Relaxed structures from a DFT study of AlH(CH3)Cl adsorbed on Al/Rh-terminated RhAl(110)

They can include metastable forms and reference structures, such as a clean host or a free molecule. Learned potentials proposed many of the starting structures, and made any amorphous part.

A slab (Al33CClH4Rh32), relaxed in rev-vdW-DF2 with the first 32 atoms held:
71
Lattice="10.3569 0 0 -3.4523 9.7646 0 0 0 25" pbc="T T F"
Rh 0.863 1.221 6
Al 3.452 1.221 6
Rh 6.042 1.221 6
Al 8.631 1.221 6
Al 0 3.662 6
Rh 2.589 3.662 6
Al 5.178 3.662 6
Rh 7.768 3.662 6
Rh -0.863 6.103 6
Al 1.726 6.103 6
Rh 4.315 6.103 6
Al 6.905 6.103 6
Al -1.726 8.544 6
Rh 0.863 8.544 6
Al 3.452 8.544 6
Rh 6.042 8.544 6
Al 0 0 8.114
Rh 2.589 0 8.114
Al 5.178 0 8.114
Rh 7.768 0 8.114
Rh -0.863 2.441 8.114
Al 1.726 2.441 8.114
Rh 4.315 2.441 8.114
Al 6.905 2.441 8.114
Al -1.726 4.882 8.114
Rh 0.863 4.882 8.114
Al 3.452 4.882 8.114
Rh 6.042 4.882 8.114
Rh -2.589 7.324 8.114
Al 0 7.324 8.114
Rh 2.589 7.324 8.114
Al 5.179 7.324 8.114
Rh 0.857 1.225 10.185
Al 3.449 1.216 10.234
Rh 6.051 1.215 10.181
Al -0.004 3.656 10.24
Rh 2.588 3.666 10.2
Al 5.178 3.664 10.24
Rh 7.772 3.659 10.182
Rh -0.865 6.096 10.178
Rh 4.282 6.116 10.221
Al 6.904 6.109 10.235
Al -1.728 8.548 10.24
Rh 0.894 8.523 10.199
Rh 6.033 8.551 10.184
Al 8.636 1.227 10.256
Al 1.721 6.092 10.265
Al 3.462 8.555 10.251
Rh 2.584 0.011 12.239
Rh 4.327 2.409 12.226
Rh 6.073 4.893 12.225
Rh 7.753 7.335 12.243
Rh 7.767 0.006 12.26
Rh -0.848 2.472 12.263
Rh 0.879 4.915 12.304
Al 0.011 0.016 12.441
Al 6.919 2.453 12.401
Al -0.056 7.343 12.38
Rh 2.587 7.349 12.403
Al 5.186 7.323 12.417
Al 1.705 9.758 12.437
Al 1.723 2.459 12.464
Al 3.505 4.823 12.533
Al -1.696 4.909 12.483
H 2.819 7.603 14.011
Al 1.712 5.974 14.426
Cl 3.57 4.75 15.018
H -0.064 7.185 15.831
C 0.764 6.493 16.055
H 0.339 5.611 16.557
H 1.446 6.992 16.761

A slab (Al33CClH4Rh32), relaxed in rev-vdW-DF2 with the first 32 atoms held:
71
Lattice="10.3569 0 0 -3.4523 9.7646 0 0 0 25" pbc="T T F"
Rh 0.863 1.221 6
Al 3.452 1.221 6
Rh 6.042 1.221 6
Al 8.631 1.221 6
Al 0 3.662 6
Rh 2.589 3.662 6
Al 5.178 3.662 6
Rh 7.768 3.662 6
Rh -0.863 6.103 6
Al 1.726 6.103 6
Rh 4.315 6.103 6
Al 6.905 6.103 6
Al -1.726 8.544 6
Rh 0.863 8.544 6
Al 3.452 8.544 6
Rh 6.042 8.544 6
Al 0 0 8.114
Rh 2.589 0 8.114
Al 5.178 0 8.114
Rh 7.768 0 8.114
Rh -0.863 2.441 8.114
Al 1.726 2.441 8.114
Rh 4.315 2.441 8.114
Al 6.905 2.441 8.114
Al -1.726 4.882 8.114
Rh 0.863 4.882 8.114
Al 3.452 4.882 8.114
Rh 6.042 4.882 8.114
Rh -2.589 7.324 8.114
Al 0 7.324 8.114
Rh 2.589 7.324 8.114
Al 5.179 7.324 8.114
Rh 0.855 1.228 10.184
Al 3.451 1.224 10.24
Rh 6.072 1.2 10.199
Rh 2.583 3.666 10.185
Al 5.175 3.657 10.234
Rh 7.777 3.656 10.181
Rh -0.858 6.1 10.182
Al 1.723 6.097 10.24
Rh 4.314 6.107 10.2
Al 6.905 6.105 10.24
Rh 0.861 8.538 10.178
Al -1.726 8.551 10.235
Rh 6.008 8.557 10.222
Al 8.64 1.232 10.251
Al 0.005 3.668 10.256
Al 3.447 8.533 10.265
Rh 2.575 0.012 12.243
Rh 4.311 2.452 12.239
Rh 6.053 4.85 12.226
Rh -2.558 7.334 12.225
Rh -0.864 2.447 12.26
Rh 0.878 4.913 12.263
Rh 2.606 7.356 12.304
Al 0.007 0 12.417
Al 5.123 0.019 12.381
Rh 7.766 0.026 12.404
Al 6.884 2.435 12.437
Al 1.737 2.458 12.441
Al -1.712 4.894 12.401
Al 3.449 4.9 12.464
Al 0.03 7.35 12.484
Al 5.231 7.264 12.532
H 7.997 0.28 14.011
Al 3.439 8.413 14.426
Cl 5.299 7.192 15.019
H 1.666 9.618 15.844
C 2.491 8.921 16.059
H 2.064 8.032 16.549
H 3.175 9.407 16.773

A slab (Al33CClH4Rh32), relaxed in rev-vdW-DF2 with the first 32 atoms held:
71
Lattice="10.3569 0 0 -3.4523 9.7646 0 0 0 25" pbc="T T F"
Rh 0.863 1.221 6
Al 3.452 1.221 6
Rh 6.042 1.221 6
Al 8.631 1.221 6
Al 0 3.662 6
Rh 2.589 3.662 6
Al 5.178 3.662 6
Rh 7.768 3.662 6
Rh -0.863 6.103 6
Al 1.726 6.103 6
Rh 4.315 6.103 6
Al 6.905 6.103 6
Al -1.726 8.544 6
Rh 0.863 8.544 6
Al 3.452 8.544 6
Rh 6.042 8.544 6
Al 0 0 8.114
Rh 2.589 0 8.114
Al 5.178 0 8.114
Rh 7.768 0 8.114
Rh -0.863 2.441 8.114
Al 1.726 2.441 8.114
Rh 4.315 2.441 8.114
Al 6.905 2.441 8.114
Al -1.726 4.882 8.114
Rh 0.863 4.882 8.114
Al 3.452 4.882 8.114
Rh 6.042 4.882 8.114
Rh -2.589 7.324 8.114
Al 0 7.324 8.114
Rh 2.589 7.324 8.114
Al 5.179 7.324 8.114
Rh 0.823 1.245 10.213
Al 3.461 1.214 10.237
Rh 6.048 1.215 10.181
Rh 7.798 3.638 10.198
Rh 2.572 3.684 10.207
Al 5.184 3.662 10.237
Rh -0.839 6.088 10.206
Rh 4.311 6.104 10.182
Al 6.899 6.103 10.237
Al -1.728 8.547 10.236
Rh 0.872 8.538 10.176
Rh 6.042 8.543 10.183
Al 8.62 1.203 10.253
Al 0.006 3.675 10.283
Al 1.729 6.103 10.264
Al 3.456 8.541 10.251
Rh 4.349 2.433 12.243
Rh 6.046 4.874 12.236
Rh -2.578 7.318 12.237
Rh -0.846 9.745 12.238
Al 1.823 2.381 12.324
Rh 2.596 7.319 12.255
Rh 4.323 9.751 12.259
Al 6.894 2.442 12.417
Rh 9.501 2.418 12.433
Rh 0.897 4.835 12.395
Al 3.502 4.88 12.434
Al 8.58 4.899 12.366
Al -0.002 7.348 12.384
Al -3.432 9.727 12.436
Al 5.194 7.31 12.451
Al 1.734 9.761 12.451
H 8.886 2.417 13.976
Al 0.264 3.143 14.496
Cl 0.304 5.328 14.948
H 1.062 1.1 15.825
C 0.983 2.178 16.032
H 1.984 2.553 16.296
H 0.332 2.317 16.91

A slab (Al33CClH4Rh32), relaxed in rev-vdW-DF2 with the first 32 atoms held:
71
Lattice="10.3569 0 0 -3.4523 9.7646 0 0 0 25" pbc="T T F"
Rh 0.863 1.221 6
Al 3.452 1.221 6
Rh 6.042 1.221 6
Al 8.631 1.221 6
Al 0 3.662 6
Rh 2.589 3.662 6
Al 5.178 3.662 6
Rh 7.768 3.662 6
Rh -0.863 6.103 6
Al 1.726 6.103 6
Rh 4.315 6.103 6
Al 6.905 6.103 6
Al -1.726 8.544 6
Rh 0.863 8.544 6
Al 3.452 8.544 6
Rh 6.042 8.544 6
Al 0 0 8.114
Rh 2.589 0 8.114
Al 5.178 0 8.114
Rh 7.768 0 8.114
Rh -0.863 2.441 8.114
Al 1.726 2.441 8.114
Rh 4.315 2.441 8.114
Al 6.905 2.441 8.114
Al -1.726 4.882 8.114
Rh 0.863 4.882 8.114
Al 3.452 4.882 8.114
Rh 6.042 4.882 8.114
Rh -2.589 7.324 8.114
Al 0 7.324 8.114
Rh 2.589 7.324 8.114
Al 5.179 7.324 8.114
Rh 0.83 1.234 10.221
Al 3.452 1.227 10.235
Rh 6.04 1.214 10.178
Rh 7.798 3.641 10.199
Rh 2.581 3.669 10.184
Al 5.177 3.666 10.24
Rh -0.853 6.097 10.181
Rh 4.309 6.108 10.185
Al 6.901 6.098 10.234
Al -1.726 8.547 10.24
Rh 0.868 8.541 10.182
Al 3.449 8.539 10.24
Rh 6.04 8.548 10.2
Al 8.626 1.21 10.264
Al 0.01 3.673 10.251
Al 1.731 6.109 10.256
Rh 2.62 0.011 12.225
Rh 4.301 2.453 12.243
Rh 6.037 4.893 12.239
Rh -2.578 7.291 12.226
Rh 7.783 0.033 12.303
Rh 0.862 4.888 12.26
Rh 2.604 7.354 12.263
Al 1.733 2.44 12.418
Rh -0.864 2.467 12.402
Al 6.849 2.461 12.381
Al 3.463 4.899 12.44
Al 8.609 4.876 12.437
Al 0.014 7.335 12.402
Al 5.208 0.026 12.483
Al 5.175 7.341 12.464
Al -3.4 9.705 12.534
H -0.64 2.733 14.01
Al 8.617 1.095 14.426
Cl -3.34 9.632 15.024
H 6.845 2.324 15.825
C 7.656 1.613 16.048
H 7.207 0.732 16.532
H 8.339 2.087 16.771
